Relaxed structures from a DFT study of the reaction O-H* + SnMe4 → O-SnMe3* + CH4 (first ligand exchange) on hydroxylated wurtzite ZnO(0001), with 5.6 bridging OH per nm²

They can include metastable forms and reference structures, such as a clean host or a free molecule. Learned potentials proposed many of the starting structures, and made any amorphous part.

A slab (C4H24O54SnZn48), relaxed in r2SCAN+rVV10 with the first 54 atoms held:
131
Lattice="11.174 0 0 -5.587 9.677 0 0 0 30" pbc="T T F"
H 0.863 1.576 6
H 6.45 1.576 6
H 0.863 4.802 6
H 6.45 4.801 6
H 0.863 8.027 6
H 6.45 8.027 6
O 0.86 1.577 6.964
O 6.447 1.577 6.964
O 3.672 3.197 6.997
O 9.259 3.197 6.997
O 0.86 4.803 6.964
O 6.447 4.803 6.964
O -1.915 6.423 6.997
O 3.672 6.423 6.997
O 0.86 8.028 6.964
O 6.447 8.029 6.964
O -1.915 9.648 6.997
O 3.672 9.649 6.997
Zn 4.475 1.585 7.592
Zn 10.062 1.585 7.592
Zn 1.898 3.19 7.625
Zn 7.486 3.19 7.625
Zn -1.112 4.81 7.592
Zn 4.475 4.81 7.592
Zn -3.689 6.416 7.625
Zn 1.899 6.416 7.625
Zn -1.112 8.036 7.592
Zn 4.475 8.036 7.592
Zn -3.689 9.642 7.625
Zn 1.898 9.642 7.625
O 4.606 1.587 9.586
O 10.193 1.587 9.586
O 1.751 3.179 9.559
O 7.339 3.179 9.559
O -0.981 4.812 9.586
O 4.606 4.812 9.586
O 1.752 6.405 9.559
O 7.339 6.405 9.559
O -0.981 8.038 9.586
O 4.606 8.038 9.586
O -3.836 9.63 9.559
O 1.751 9.63 9.559
Zn 3.638 3.2 10.166
Zn 9.225 3.2 10.166
Zn -1.949 6.425 10.166
Zn 3.638 6.425 10.166
Zn -1.949 9.651 10.166
Zn 3.638 9.651 10.166
Zn 0.864 1.565 10.272
Zn 6.451 1.565 10.272
Zn 0.864 4.791 10.272
Zn 6.451 4.79 10.272
Zn 0.864 8.016 10.272
Zn 6.451 8.016 10.272
O 9.181 0.011 12.143
O 9.167 3.21 12.118
O -1.974 6.399 12.113
O 3.639 6.434 12.133
O -1.99 9.607 12.139
O 6.43 1.523 12.205
O 3.583 3.203 12.159
O 0.919 4.802 12.243
O 6.444 4.804 12.195
O 0.874 8.038 12.231
O 6.469 8.024 12.215
O 0.876 1.58 12.269
Zn 4.534 1.565 12.702
Zn 10.124 1.625 12.744
Zn -1.011 4.804 12.693
Zn 4.564 8.072 12.698
Zn 7.315 3.167 12.839
Zn 4.57 4.811 12.764
Zn -1.033 7.991 12.758
Zn 7.388 6.39 12.898
Zn 1.827 6.451 12.891
Zn -3.794 9.613 12.919
Zn 1.788 3.187 12.979
Zn 1.788 9.638 12.969
O 4.432 1.534 14.632
O -0.938 4.747 14.618
O 4.569 8.171 14.631
O 10.089 1.771 14.698
O 4.579 4.823 14.701
O -1.076 7.892 14.691
O 7.218 3.086 14.762
O 7.402 6.387 14.833
O 1.921 6.508 14.879
O -3.795 9.581 14.943
O 1.816 9.639 14.967
O 1.762 3.188 15.104
Zn 9.064 3.33 15.267
Zn 3.826 6.497 15.322
Zn -1.867 9.544 15.323
Zn 9.309 0.083 15.375
Zn 0.714 1.49 15.436
Zn 3.752 3.205 15.354
Zn 0.832 4.949 15.37
Zn 6.35 7.934 15.444
Zn 6.222 1.541 15.528
Zn -1.899 6.247 15.498
Zn 0.704 8.02 15.581
Zn 6.419 4.763 15.692
O 5.326 3.129 16.728
O 8.357 4.661 16.693
O -0.063 6.316 16.708
O 5.385 6.565 16.696
O -0.28 9.581 16.691
O 10.813 0.291 16.78
H 3.421 1.568 17.558
H -0.491 3.418 17.556
H 8.512 4.522 17.631
H 5.233 6.778 17.621
H -0.422 9.573 17.641
H 10.6 0.619 17.657
H 5.244 3.055 17.682
H 2.13 5.563 17.721
H -0.109 6.227 17.663
H 1.862 0.746 17.824
H 3.693 4.723 17.767
C 2.637 1.36 18.29
C 2.802 4.971 18.346
C -0.309 3.325 18.628
H -0.834 2.443 19.002
H 3.076 0.798 19.118
Sn 1.802 3.195 19.062
H -0.727 4.205 19.122
H 3.1 5.58 19.202
C 1.996 3.143 21.211
H 3.048 3.1 21.495
H 1.492 2.265 21.616
H 1.554 4.035 21.657

A slab (C4H24O54SnZn48), relaxed in r2SCAN+rVV10 with the first 54 atoms held:
131
Lattice="11.174 0 0 -5.587 9.677 0 0 0 30" pbc="T T F"
H 0.863 1.576 6
H 6.45 1.576 6
H 0.863 4.802 6
H 6.45 4.801 6
H 0.863 8.027 6
H 6.45 8.027 6
O 0.86 1.577 6.964
O 6.447 1.577 6.964
O 3.672 3.197 6.997
O 9.259 3.197 6.997
O 0.86 4.803 6.964
O 6.447 4.803 6.964
O -1.915 6.423 6.997
O 3.672 6.423 6.997
O 0.86 8.028 6.964
O 6.447 8.029 6.964
O -1.915 9.648 6.997
O 3.672 9.649 6.997
Zn 4.475 1.585 7.592
Zn 10.062 1.585 7.592
Zn 1.898 3.19 7.625
Zn 7.486 3.19 7.625
Zn -1.112 4.81 7.592
Zn 4.475 4.81 7.592
Zn -3.689 6.416 7.625
Zn 1.899 6.416 7.625
Zn -1.112 8.036 7.592
Zn 4.475 8.036 7.592
Zn -3.689 9.642 7.625
Zn 1.898 9.642 7.625
O 4.606 1.587 9.586
O 10.193 1.587 9.586
O 1.751 3.179 9.559
O 7.339 3.179 9.559
O -0.981 4.812 9.586
O 4.606 4.812 9.586
O 1.752 6.405 9.559
O 7.339 6.405 9.559
O -0.981 8.038 9.586
O 4.606 8.038 9.586
O -3.836 9.63 9.559
O 1.751 9.63 9.559
Zn 3.638 3.2 10.166
Zn 9.225 3.2 10.166
Zn -1.949 6.425 10.166
Zn 3.638 6.425 10.166
Zn -1.949 9.651 10.166
Zn 3.638 9.651 10.166
Zn 0.864 1.565 10.272
Zn 6.451 1.565 10.272
Zn 0.864 4.791 10.272
Zn 6.451 4.79 10.272
Zn 0.864 8.016 10.272
Zn 6.451 8.016 10.272
O 3.581 3.194 12.126
O 9.168 3.194 12.128
O -2.005 6.419 12.131
O 3.584 6.418 12.126
O -2.006 9.643 12.128
O 3.581 9.643 12.126
O 0.887 1.575 12.229
O 6.474 1.575 12.229
O 0.883 4.801 12.231
O 6.476 4.8 12.231
O 0.884 8.026 12.231
O 6.475 8.027 12.231
Zn 4.556 1.581 12.673
Zn 10.143 1.58 12.672
Zn -1.033 4.805 12.683
Zn 4.559 4.805 12.676
Zn -1.032 8.033 12.683
Zn 4.558 8.032 12.676
Zn 1.78 3.189 12.954
Zn 7.367 3.186 12.959
Zn 1.782 6.413 12.951
Zn 7.365 6.414 12.96
Zn -3.808 9.641 12.959
Zn 1.78 9.639 12.955
O 4.532 1.581 14.597
O 10.119 1.577 14.596
O -1.058 4.802 14.613
O 4.54 4.804 14.601
O -1.057 8.032 14.613
O 4.54 8.032 14.602
O 1.797 3.194 14.959
O 7.381 3.183 14.968
O 1.807 6.416 14.955
O 7.381 6.415 14.973
O -3.793 9.645 14.968
O 1.797 9.637 14.96
Zn 3.71 3.193 15.306
Zn 9.3 3.181 15.31
Zn -1.874 6.417 15.304
Zn 3.721 6.417 15.305
Zn 3.71 9.642 15.307
Zn -1.874 9.652 15.309
Zn 0.673 1.579 15.568
Zn 6.259 1.574 15.569
Zn 0.684 4.806 15.561
Zn 6.266 4.797 15.563
Zn 0.684 8.025 15.561
Zn 6.265 8.034 15.565
O -0.294 3.178 16.696
O 5.253 3.188 16.699
O -0.285 6.417 16.694
O 5.266 6.418 16.708
O -0.297 9.655 16.696
O 5.253 9.651 16.7
H -2.378 4.635 17.489
H -2.401 8.179 17.512
H 5.146 0.005 17.646
H 10.701 0.008 17.65
H -0.434 3.156 17.646
H 5.114 3.177 17.65
H -0.328 6.419 17.654
H 5.094 6.422 17.654
H 7.094 4.596 18.012
H -4.101 8.187 18.04
C 8.13 4.624 18.355
C -3.064 8.167 18.38
H 8.329 3.719 18.932
H -2.875 9.065 18.973
Sn -2.677 6.389 19.525
H -0.078 5.522 19.767
H -0.094 7.294 19.802
C -0.604 6.396 20.155
H 6.18 6.374 20.982
H -0.544 6.375 21.243
C 7.232 6.364 21.271
H 7.42 5.467 21.862
H -3.745 7.238 21.893

A slab (C4H24O54SnZn48), relaxed in r2SCAN+rVV10 with the first 54 atoms held:
131
Lattice="11.174 0 0 -5.587 9.677 0 0 0 30" pbc="T T F"
H 0.863 1.576 6
H 6.45 1.576 6
H 0.863 4.802 6
H 6.45 4.801 6
H 0.863 8.027 6
H 6.45 8.027 6
O 0.86 1.577 6.964
O 6.447 1.577 6.964
O 3.672 3.197 6.997
O 9.259 3.197 6.997
O 0.86 4.803 6.964
O 6.447 4.803 6.964
O -1.915 6.423 6.997
O 3.672 6.423 6.997
O 0.86 8.028 6.964
O 6.447 8.029 6.964
O -1.915 9.648 6.997
O 3.672 9.649 6.997
Zn 4.475 1.585 7.592
Zn 10.062 1.585 7.592
Zn 1.898 3.19 7.625
Zn 7.486 3.19 7.625
Zn -1.112 4.81 7.592
Zn 4.475 4.81 7.592
Zn -3.689 6.416 7.625
Zn 1.899 6.416 7.625
Zn -1.112 8.036 7.592
Zn 4.475 8.036 7.592
Zn -3.689 9.642 7.625
Zn 1.898 9.642 7.625
O 4.606 1.587 9.586
O 10.193 1.587 9.586
O 1.751 3.179 9.559
O 7.339 3.179 9.559
O -0.981 4.812 9.586
O 4.606 4.812 9.586
O 1.752 6.405 9.559
O 7.339 6.405 9.559
O -0.981 8.038 9.586
O 4.606 8.038 9.586
O -3.836 9.63 9.559
O 1.751 9.63 9.559
Zn 3.638 3.2 10.166
Zn 9.225 3.2 10.166
Zn -1.949 6.425 10.166
Zn 3.638 6.425 10.166
Zn -1.949 9.651 10.166
Zn 3.638 9.651 10.166
Zn 0.864 1.565 10.272
Zn 6.451 1.565 10.272
Zn 0.864 4.791 10.272
Zn 6.451 4.79 10.272
Zn 0.864 8.016 10.272
Zn 6.451 8.016 10.272
O 3.567 3.181 12.128
O 9.177 3.202 12.134
O 3.614 6.418 12.115
O -1.997 9.635 12.134
O 3.567 9.655 12.128
O 0.888 1.578 12.233
O 6.475 1.572 12.234
O 0.889 4.791 12.225
O 6.461 4.77 12.217
O -1.996 6.419 12.166
O 0.89 8.036 12.225
O 6.461 8.058 12.217
Zn 4.558 1.582 12.685
Zn 10.145 1.578 12.684
Zn -1.006 4.785 12.702
Zn 4.544 4.786 12.681
Zn 4.544 8.05 12.681
Zn -1.005 8.053 12.702
Zn 1.8 6.414 12.912
Zn 7.3 6.414 12.864
Zn 1.777 3.187 12.986
Zn 7.376 3.175 12.97
Zn 1.777 9.64 12.987
Zn -3.798 9.652 12.97
O 4.534 1.568 14.606
O 10.121 1.587 14.606
O 4.536 4.772 14.603
O 4.536 8.059 14.603
O -1.01 4.827 14.667
O -1.01 8.007 14.666
O 1.873 6.417 14.86
O 7.303 6.416 14.873
O 1.784 3.198 14.996
O 7.408 3.194 14.968
Zn -1.984 6.417 14.95
O -3.766 9.638 14.968
O 1.783 9.633 14.998
Zn 3.707 3.172 15.333
Zn 3.755 6.416 15.271
Zn 3.707 9.66 15.331
Zn 9.315 3.193 15.359
Zn -1.859 9.639 15.36
Zn 0.67 1.587 15.594
Zn 6.257 1.568 15.594
Zn 6.259 4.78 15.566
Zn 0.748 4.862 15.628
Zn 0.749 7.97 15.63
Zn 6.259 8.053 15.567
O -0.36 3.17 16.742
O 5.308 3.165 16.692
O 5.328 6.414 16.677
O -0.362 9.659 16.744
O 5.308 9.663 16.691
O 0.381 6.415 16.932
H 3.246 4.847 17.483
H -0.43 6.413 17.45
H 3.242 7.967 17.491
H 5.153 3.177 17.64
H 5.178 6.413 17.626
H 5.155 9.655 17.64
H 5.06 0.067 17.687
H -0.525 3.093 17.685
H 1.746 4.036 17.982
H 1.747 8.776 18.007
C 2.615 4.592 18.338
C 2.616 8.214 18.353
H 3.195 3.956 19.011
H 3.201 8.84 19.031
Sn 2.013 6.399 19.354
H -0.554 5.511 19.646
H -0.557 7.283 19.634
C -0.041 6.4 20.015
H 4.266 6.395 20.949
H -0.093 6.407 21.104
C 3.199 6.392 21.18
H 2.982 5.505 21.777
H 2.98 7.274 21.785

A slab (C4H24O54SnZn48), relaxed in r2SCAN+rVV10 with the first 54 atoms held:
131
Lattice="11.174 0 0 -5.587 9.677 0 0 0 30" pbc="T T F"
H 0.863 1.576 6
H 6.45 1.576 6
H 0.863 4.802 6
H 6.45 4.802 6
H 0.863 8.027 6
H 6.45 8.027 6
O 0.86 1.577 6.964
O 6.447 1.577 6.964
O 3.672 3.197 6.997
O 9.259 3.197 6.997
O 0.86 4.803 6.964
O 6.447 4.803 6.964
O -1.915 6.423 6.997
O 3.672 6.423 6.997
O 0.86 8.028 6.964
O 6.447 8.029 6.964
O -1.915 9.648 6.997
O 3.672 9.648 6.997
Zn 4.475 1.585 7.592
Zn 10.062 1.585 7.592
Zn 1.898 3.19 7.626
Zn 7.486 3.19 7.626
Zn -1.112 4.81 7.592
Zn 4.475 4.81 7.592
Zn -3.688 6.416 7.626
Zn 1.898 6.416 7.626
Zn -1.112 8.036 7.592
Zn 4.475 8.036 7.592
Zn -3.688 9.642 7.626
Zn 1.898 9.642 7.626
O 4.606 1.587 9.586
O 10.193 1.587 9.586
O 1.752 3.179 9.559
O 7.339 3.179 9.559
O -0.981 4.812 9.586
O 4.606 4.812 9.586
O 1.752 6.405 9.559
O 7.339 6.405 9.559
O -0.981 8.038 9.586
O 4.606 8.038 9.586
O -3.836 9.63 9.559
O 1.752 9.63 9.559
Zn 3.638 3.2 10.166
Zn 9.225 3.2 10.166
Zn -1.949 6.425 10.166
Zn 3.638 6.425 10.166
Zn -1.949 9.651 10.166
Zn 3.638 9.651 10.166
Zn 0.864 1.565 10.272
Zn 6.451 1.565 10.272
Zn 0.864 4.791 10.272
Zn 6.451 4.79 10.272
Zn 0.864 8.016 10.272
Zn 6.451 8.016 10.272
O 3.58 3.194 12.128
O 9.169 3.192 12.126
O -2.003 6.418 12.127
O 3.585 6.418 12.13
O -2.006 9.645 12.125
O 3.58 9.643 12.128
O 0.887 1.576 12.23
O 6.474 1.574 12.23
O 0.889 4.8 12.231
O 6.472 4.8 12.23
O 0.889 8.027 12.231
O 6.472 8.026 12.231
Zn 4.556 1.581 12.675
Zn 10.143 1.579 12.675
Zn -1.029 4.804 12.673
Zn 4.556 4.804 12.682
Zn -1.029 8.034 12.671
Zn 4.556 8.033 12.682
Zn 1.78 3.186 12.961
Zn 7.368 3.187 12.954
Zn 1.781 6.414 12.954
Zn 7.368 6.414 12.953
Zn -3.807 9.64 12.954
Zn 1.78 9.641 12.962
O 4.531 1.581 14.599
O 10.117 1.576 14.6
O -1.049 4.801 14.599
O 4.533 4.802 14.612
O -1.051 8.035 14.597
O 4.532 8.032 14.612
O 1.793 3.189 14.972
O 7.385 3.192 14.959
O 1.799 6.415 14.965
O 7.39 6.416 14.959
O -3.79 9.641 14.96
O 1.792 9.642 14.973
Zn 3.713 3.187 15.319
Zn 9.299 3.19 15.307
Zn -1.867 6.418 15.297
Zn 3.716 6.417 15.3
Zn -1.876 9.645 15.307
Zn 3.712 9.647 15.32
Zn 0.672 1.577 15.569
Zn 6.259 1.579 15.568
Zn 0.678 4.806 15.556
Zn 6.272 4.802 15.562
Zn 0.674 8.026 15.558
Zn 6.271 8.03 15.562
O -0.333 3.188 16.705
O 5.296 3.179 16.694
O -0.305 6.42 16.692
O 5.297 6.417 16.701
O -0.337 9.647 16.706
O 5.293 9.653 16.696
H 5.149 3.165 17.644
H 3.383 4.816 17.647
H -0.492 6.429 17.634
H 5.144 9.666 17.645
H 5.093 0 17.653
H -0.49 3.16 17.652
H 5.211 6.418 17.658
H 3.367 8.005 17.656
H 1.714 4.22 17.82
H 1.693 8.584 17.831
C 2.58 4.61 18.359
C 2.562 8.199 18.368
H 2.923 3.841 19.055
H 2.896 8.967 19.07
Sn 2.081 6.399 19.45
H -0.513 5.511 19.626
H -0.509 7.285 19.7
C -0.001 6.381 20.04
H 4.332 6.442 21.017
H -0.078 6.336 21.127
C 3.269 6.403 21.256
H 3.079 5.501 21.837
H 3.021 7.27 21.869

A slab (C3H20O54SnZn48), relaxed in r2SCAN+rVV10 with the first 54 atoms held:
126
Lattice="11.174 0 0 -5.587 9.677 0 0 0 30" pbc="T T F"
H 0.863 1.576 6
H 6.45 1.576 6
H 0.863 4.802 6
H 6.45 4.801 6
H 0.863 8.027 6
H 6.45 8.027 6
O 0.86 1.577 6.964
O 6.447 1.577 6.964
O 3.672 3.197 6.997
O 9.259 3.197 6.997
O 0.86 4.803 6.964
O 6.447 4.803 6.964
O -1.915 6.423 6.997
O 3.672 6.423 6.997
O 0.86 8.028 6.964
O 6.447 8.029 6.964
O -1.915 9.648 6.997
O 3.672 9.649 6.997
Zn 4.475 1.585 7.592
Zn 10.062 1.585 7.592
Zn 1.898 3.19 7.625
Zn 7.486 3.19 7.625
Zn -1.112 4.81 7.592
Zn 4.475 4.81 7.592
Zn -3.689 6.416 7.625
Zn 1.899 6.416 7.625
Zn -1.112 8.036 7.592
Zn 4.475 8.036 7.592
Zn -3.689 9.642 7.625
Zn 1.898 9.642 7.625
O 4.606 1.587 9.586
O 10.193 1.587 9.586
O 1.751 3.179 9.559
O 7.339 3.179 9.559
O -0.981 4.812 9.586
O 4.606 4.812 9.586
O 1.752 6.405 9.559
O 7.339 6.405 9.559
O -0.981 8.038 9.586
O 4.606 8.038 9.586
O -3.836 9.63 9.559
O 1.751 9.63 9.559
Zn 3.638 3.2 10.166
Zn 9.225 3.2 10.166
Zn -1.949 6.425 10.166
Zn 3.638 6.425 10.166
Zn -1.949 9.651 10.166
Zn 3.638 9.651 10.166
Zn 0.864 1.565 10.272
Zn 6.451 1.565 10.272
Zn 0.864 4.791 10.272
Zn 6.451 4.79 10.272
Zn 0.864 8.016 10.272
Zn 6.451 8.016 10.272
O 3.578 3.201 12.125
O 9.166 3.191 12.127
O -2.005 6.424 12.131
O 3.589 6.422 12.125
O 3.577 9.644 12.129
O -2.011 9.653 12.125
O 0.883 1.575 12.232
O 6.474 1.568 12.232
O 0.884 4.796 12.227
O 6.479 4.798 12.231
O 0.886 8.02 12.232
O 6.477 8.026 12.231
Zn 4.554 1.588 12.67
Zn 10.141 1.579 12.68
Zn -1.032 4.804 12.671
Zn 4.561 4.807 12.673
Zn -1.034 8.043 12.67
Zn 4.56 8.036 12.678
Zn 1.787 6.403 12.944
Zn 1.778 3.186 12.962
Zn 7.365 3.182 12.961
Zn 7.365 6.412 12.963
Zn -3.81 9.641 12.962
Zn 1.778 9.633 12.962
O 4.528 1.611 14.592
O 10.107 1.578 14.606
O -1.06 4.806 14.598
O 4.547 4.817 14.597
O 4.539 8.042 14.604
O -1.058 8.077 14.599
O 1.816 6.389 14.948
O 1.792 3.193 14.967
O 7.379 3.17 14.971
O 7.39 6.413 14.974
O -3.797 9.648 14.97
O 1.781 9.611 14.982
Zn 3.705 0.006 15.315
Zn 3.708 3.217 15.309
Zn 9.295 3.195 15.31
Zn -1.854 6.438 15.274
Zn 3.728 6.425 15.304
Zn 3.705 9.643 15.318
Zn 0.683 7.985 15.525
Zn 0.666 1.583 15.568
Zn 6.248 1.565 15.565
Zn 0.665 4.811 15.574
Zn 6.268 4.797 15.569
Zn 6.264 8.036 15.582
O 5.217 0.041 16.73
O -0.315 3.209 16.693
O 5.265 3.227 16.706
O 5.277 6.439 16.708
O -0.292 6.468 16.687
O 5.268 9.657 16.704
H 5.072 0.278 17.65
H -0.449 3.224 17.644
H 5.131 3.299 17.654
H 5.123 6.49 17.656
H 5.158 9.669 17.659
H -3.473 7.079 17.868
H -2.755 8.703 17.863
C -2.806 7.758 18.407
Sn -0.851 6.857 18.54
H 1.283 8.516 18.671
H -1.787 4.355 19.095
H -3.225 7.942 19.398
H -0.059 4.439 19.52
C 0.673 8.071 19.458
C -1.014 4.964 19.566
H 1.305 7.459 20.102
H 0.235 8.872 20.055
H -1.279 5.113 20.614

A slab (C3H20O54SnZn48), relaxed in r2SCAN+rVV10 with the first 54 atoms held:
126
Lattice="11.174 0 0 -5.587 9.677 0 0 0 30" pbc="T T F"
H 0.863 1.576 6
H 6.45 1.576 6
H 0.863 4.802 6
H 6.45 4.801 6
H 0.863 8.027 6
H 6.45 8.027 6
O 0.86 1.577 6.964
O 6.447 1.577 6.964
O 3.672 3.197 6.997
O 9.259 3.197 6.997
O 0.86 4.803 6.964
O 6.447 4.803 6.964
O -1.915 6.423 6.997
O 3.672 6.423 6.997
O 0.86 8.028 6.964
O 6.447 8.029 6.964
O -1.915 9.648 6.997
O 3.672 9.649 6.997
Zn 4.475 1.585 7.592
Zn 10.062 1.585 7.592
Zn 1.898 3.19 7.625
Zn 7.486 3.19 7.625
Zn -1.112 4.81 7.592
Zn 4.475 4.81 7.592
Zn -3.689 6.416 7.625
Zn 1.899 6.416 7.625
Zn -1.112 8.036 7.592
Zn 4.475 8.036 7.592
Zn -3.689 9.642 7.625
Zn 1.898 9.642 7.625
O 4.606 1.587 9.586
O 10.193 1.587 9.586
O 1.751 3.179 9.559
O 7.339 3.179 9.559
O -0.981 4.812 9.586
O 4.606 4.812 9.586
O 1.752 6.405 9.559
O 7.339 6.405 9.559
O -0.981 8.038 9.586
O 4.606 8.038 9.586
O -3.836 9.63 9.559
O 1.751 9.63 9.559
Zn 3.638 3.2 10.166
Zn 9.225 3.2 10.166
Zn -1.949 6.425 10.166
Zn 3.638 6.425 10.166
Zn -1.949 9.651 10.166
Zn 3.638 9.651 10.166
Zn 0.864 1.565 10.272
Zn 6.451 1.565 10.272
Zn 0.864 4.791 10.272
Zn 6.451 4.79 10.272
Zn 0.864 8.016 10.272
Zn 6.451 8.016 10.272
O 3.576 3.194 12.129
O 9.165 3.186 12.125
O -2.004 6.413 12.131
O 3.588 6.416 12.125
O -2.008 9.646 12.127
O 3.577 9.637 12.124
O 0.888 1.582 12.232
O 6.47 1.574 12.231
O 0.887 4.806 12.232
O 6.476 4.801 12.231
O 0.884 8.03 12.227
O 6.479 8.029 12.23
Zn 4.553 1.582 12.679
Zn 10.142 1.573 12.669
Zn -1.032 4.795 12.672
Zn 4.559 4.802 12.679
Zn -1.032 8.033 12.671
Zn 4.561 8.03 12.673
Zn 1.787 6.423 12.945
Zn 1.778 3.194 12.965
Zn 7.365 3.186 12.96
Zn 7.366 6.414 12.962
Zn -3.808 9.645 12.961
Zn 1.778 9.641 12.962
O 10.116 1.548 14.59
O 4.521 1.583 14.605
O -1.054 4.762 14.601
O 4.538 4.796 14.604
O -1.059 8.032 14.598
O 4.547 8.019 14.597
O 1.781 3.218 14.985
O 7.379 3.181 14.967
O 1.815 6.44 14.951
O 7.393 6.415 14.971
O 1.792 9.637 14.968
O -3.795 9.657 14.972
Zn 3.706 3.195 15.319
Zn 9.294 3.154 15.313
Zn -1.852 6.399 15.275
Zn 3.727 6.412 15.307
Zn -1.878 9.643 15.31
Zn 3.709 9.62 15.308
Zn 0.684 4.846 15.531
Zn 0.661 1.588 15.567
Zn 6.253 1.572 15.569
Zn 6.266 4.795 15.579
Zn 0.665 8.02 15.574
Zn 6.269 8.032 15.567
O -0.37 3.119 16.73
O 5.27 3.187 16.703
O -0.294 6.38 16.69
O 5.28 6.406 16.704
O -0.314 9.636 16.692
O 5.264 9.614 16.706
H -0.535 2.884 17.648
H -0.448 9.636 17.643
H 5.156 3.192 17.657
H 5.137 6.375 17.654
H 5.131 9.558 17.655
H 8.446 4.147 17.861
H 7.698 5.757 17.889
C -2.795 5.084 18.417
Sn -0.857 6.024 18.549
H 1.115 4.173 18.758
H -1.833 8.524 19.033
H 7.968 4.881 19.407
C 0.697 4.867 19.488
C -1.078 7.926 19.545
H -0.127 8.46 19.542
H 1.484 5.536 19.836
H 0.314 4.305 20.34
H -1.391 7.783 20.58

A slab (C3H20O54SnZn48), relaxed in r2SCAN+rVV10 with the first 54 atoms held:
126
Lattice="11.174 0 0 -5.587 9.677 0 0 0 30" pbc="T T F"
H 0.863 1.576 6
H 6.45 1.576 6
H 0.863 4.802 6
H 6.45 4.801 6
H 0.863 8.027 6
H 6.45 8.027 6
O 0.86 1.577 6.964
O 6.447 1.577 6.964
O 3.672 3.197 6.997
O 9.259 3.197 6.997
O 0.86 4.803 6.964
O 6.447 4.803 6.964
O -1.915 6.423 6.997
O 3.672 6.423 6.997
O 0.86 8.028 6.964
O 6.447 8.029 6.964
O -1.915 9.648 6.997
O 3.672 9.649 6.997
Zn 4.475 1.585 7.592
Zn 10.062 1.585 7.592
Zn 1.898 3.19 7.625
Zn 7.486 3.19 7.625
Zn -1.112 4.81 7.592
Zn 4.475 4.81 7.592
Zn -3.689 6.416 7.625
Zn 1.899 6.416 7.625
Zn -1.112 8.036 7.592
Zn 4.475 8.036 7.592
Zn -3.689 9.642 7.625
Zn 1.898 9.642 7.625
O 4.606 1.587 9.586
O 10.193 1.587 9.586
O 1.751 3.179 9.559
O 7.339 3.179 9.559
O -0.981 4.812 9.586
O 4.606 4.812 9.586
O 1.752 6.405 9.559
O 7.339 6.405 9.559
O -0.981 8.038 9.586
O 4.606 8.038 9.586
O -3.836 9.63 9.559
O 1.751 9.63 9.559
Zn 3.638 3.2 10.166
Zn 9.225 3.2 10.166
Zn -1.949 6.425 10.166
Zn 3.638 6.425 10.166
Zn -1.949 9.651 10.166
Zn 3.638 9.651 10.166
Zn 0.864 1.565 10.272
Zn 6.451 1.565 10.272
Zn 0.864 4.791 10.272
Zn 6.451 4.79 10.272
Zn 0.864 8.016 10.272
Zn 6.451 8.016 10.272
O 3.577 3.194 12.129
O 9.165 3.186 12.123
O -2.004 6.415 12.13
O 3.585 6.416 12.126
O -2.008 9.646 12.127
O 3.578 9.638 12.125
O 0.888 1.581 12.232
O 6.47 1.574 12.231
O 0.888 4.805 12.231
O 6.474 4.8 12.231
O 0.886 8.03 12.228
O 6.477 8.029 12.23
Zn 4.554 1.582 12.68
Zn 10.143 1.574 12.671
Zn -1.032 4.796 12.668
Zn 4.558 4.803 12.68
Zn -1.031 8.034 12.671
Zn 4.559 8.03 12.674
Zn 1.779 3.194 12.965
Zn 7.366 3.186 12.959
Zn 1.785 6.422 12.951
Zn 7.365 6.414 12.96
Zn -3.808 9.643 12.959
Zn 1.779 9.64 12.963
O 4.523 1.58 14.606
O 10.118 1.554 14.593
O -1.054 4.765 14.596
O 4.536 4.798 14.606
O -1.057 8.031 14.597
O 4.542 8.021 14.598
O 1.786 3.213 14.982
O 7.382 3.182 14.964
O 1.808 6.436 14.958
O 7.391 6.415 14.97
O 1.793 9.638 14.969
O -3.794 9.653 14.97
Zn 3.708 3.192 15.319
Zn 9.295 3.16 15.312
Zn -1.852 6.399 15.272
Zn 3.722 6.413 15.311
Zn -1.878 9.641 15.31
Zn 3.71 9.625 15.309
Zn 0.678 4.838 15.543
Zn 0.666 1.587 15.564
Zn 6.256 1.572 15.568
Zn 6.266 4.795 15.574
Zn 0.664 8.02 15.577
Zn 6.267 8.031 15.565
O -0.353 3.142 16.722
O 5.281 3.184 16.698
O -0.308 6.378 16.699
O 5.275 6.412 16.703
O -0.315 9.63 16.693
O 5.27 9.623 16.704
H -0.452 9.618 17.644
H -0.485 2.946 17.654
H 5.181 3.181 17.653
H 5.137 6.388 17.654
H 5.131 9.581 17.654
H 7.675 5.77 17.757
H 8.366 4.138 17.887
C -2.869 5.116 18.368
Sn -0.914 6.012 18.541
H 1.238 4.384 18.751
H -1.858 8.522 19.047
H 7.837 5.002 19.348
C 0.566 4.783 19.512
H -0.15 8.433 19.545
C -1.107 7.91 19.551
H 0.102 3.953 20.045
H 1.143 5.374 20.223
H -1.415 7.764 20.587
